Relaxed surfaces of YHf6N9 (R-3)

Miller indices refer to the conventional cell with roughly a = 5.6 Å, c = 24.5 Å. A slab's termination, or an adsorbate's site, needn't be the most stable one. Unless it was free, the lattice is the bulk crystal's, which may come from another functional.

A (0001) slab (24 Hf, 36 N and 4 Y atoms), relaxed in r2SCAN:
64
Lattice="5.5938 0 0 0 9.6887 0 0 0 31.6867" pbc="T T F"
Y 0.055 0.012 8.022
N 4.734 1.473 9.323
N 4.739 8.217 9.313
N 1.755 0.003 9.365
N 1.893 3.177 9.422
N 4.68 4.847 9.357
N 1.886 6.492 9.41
Hf 3.778 3.245 10.185
Hf 0.971 4.828 10.187
Hf 3.761 6.46 10.172
Hf 0.991 7.988 10.444
Hf 3.655 9.677 10.441
Hf 0.966 1.704 10.465
N 5.591 3.215 11.696
N 2.839 4.835 11.72
N 0.009 6.486 11.739
N 2.806 8.093 11.704
N 2.792 1.568 11.777
N 5.556 0.002 11.863
Hf 4.651 4.862 13.059
Hf 1.869 6.397 13.137
Hf 4.641 1.553 13.221
Hf 1.934 3.244 13.164
Hf 4.72 8.065 13.195
Hf 1.828 0.044 13.262
N 3.825 3.25 14.116
N 0.892 4.77 14.087
N 3.688 6.508 14.11
N 0.896 1.72 14.163
N 1.04 8.036 14.152
N 3.682 9.588 14.188
Y 5.58 3.332 15.826
Y 2.811 7.971 15.861
N 4.708 1.715 17.498
N 1.757 3.268 17.535
N 1.9 9.583 17.523
N 4.703 4.795 17.576
N 1.905 6.534 17.6
N 4.566 8.053 17.571
Hf 0.969 1.571 18.425
Hf 3.749 0.061 18.465
Hf 3.67 3.239 18.492
Hf 0.928 4.906 18.549
Hf 0.862 8.06 18.523
Hf 3.74 6.441 18.627
N 2.835 1.613 19.824
N 0.005 0.047 19.91
N 2.788 4.818 19.948
N 5.585 3.21 19.982
N 5.551 6.468 19.967
N 2.8 8.088 19.991
Hf 4.735 1.626 21.246
Hf 1.805 3.316 21.243
Hf 1.831 9.599 21.221
Hf 4.63 4.844 21.515
Hf 1.826 6.476 21.5
Hf 4.613 8.059 21.502
N 1.042 1.612 22.322
N 0.911 4.811 22.277
N 3.711 6.456 22.33
N 0.903 8.127 22.265
N 3.657 0.142 22.364
N 3.652 3.087 22.374
Y 2.742 1.603 23.664

A (0001) slab (12 Hf, 18 N and 2 Y atoms), relaxed in r2SCAN with the first 11 atoms held:
32
Lattice="5.5938 0 0 -2.7969 4.8443 0 0 0 29.9779" pbc="T T F"
N 0.888 1.699 12.426
N -1.77 3.226 12.426
N 0.882 4.764 12.426
Y 0 3.23 14.135
N -0.882 1.695 15.843
N 1.77 3.233 15.843
N -0.888 4.76 15.843
Hf 3.746 0.052 16.807
Hf 0.969 1.574 16.807
Hf 3.675 3.218 16.807
N 2.797 1.615 18.177
N 1.862 0.005 7.745
N 4.659 1.61 7.745
N 1.87 3.23 7.745
Hf 0.928 1.623 8.538
Hf -1.855 3.229 8.538
Hf 0.928 4.837 8.538
N 0 0 10.106
N 2.797 1.615 10.105
N 0 3.23 10.06
Hf 1.845 0.034 11.407
Hf 4.642 1.581 11.407
Hf 1.904 3.23 11.407
N 0 0 18.276
N 0 3.23 18.328
Hf -0.862 1.621 19.609
Hf 1.824 3.287 19.609
Hf -0.962 4.78 19.609
N 3.667 0.11 20.691
N 1.058 1.614 20.691
N 3.665 3.121 20.691
Y 2.797 1.615 22.076
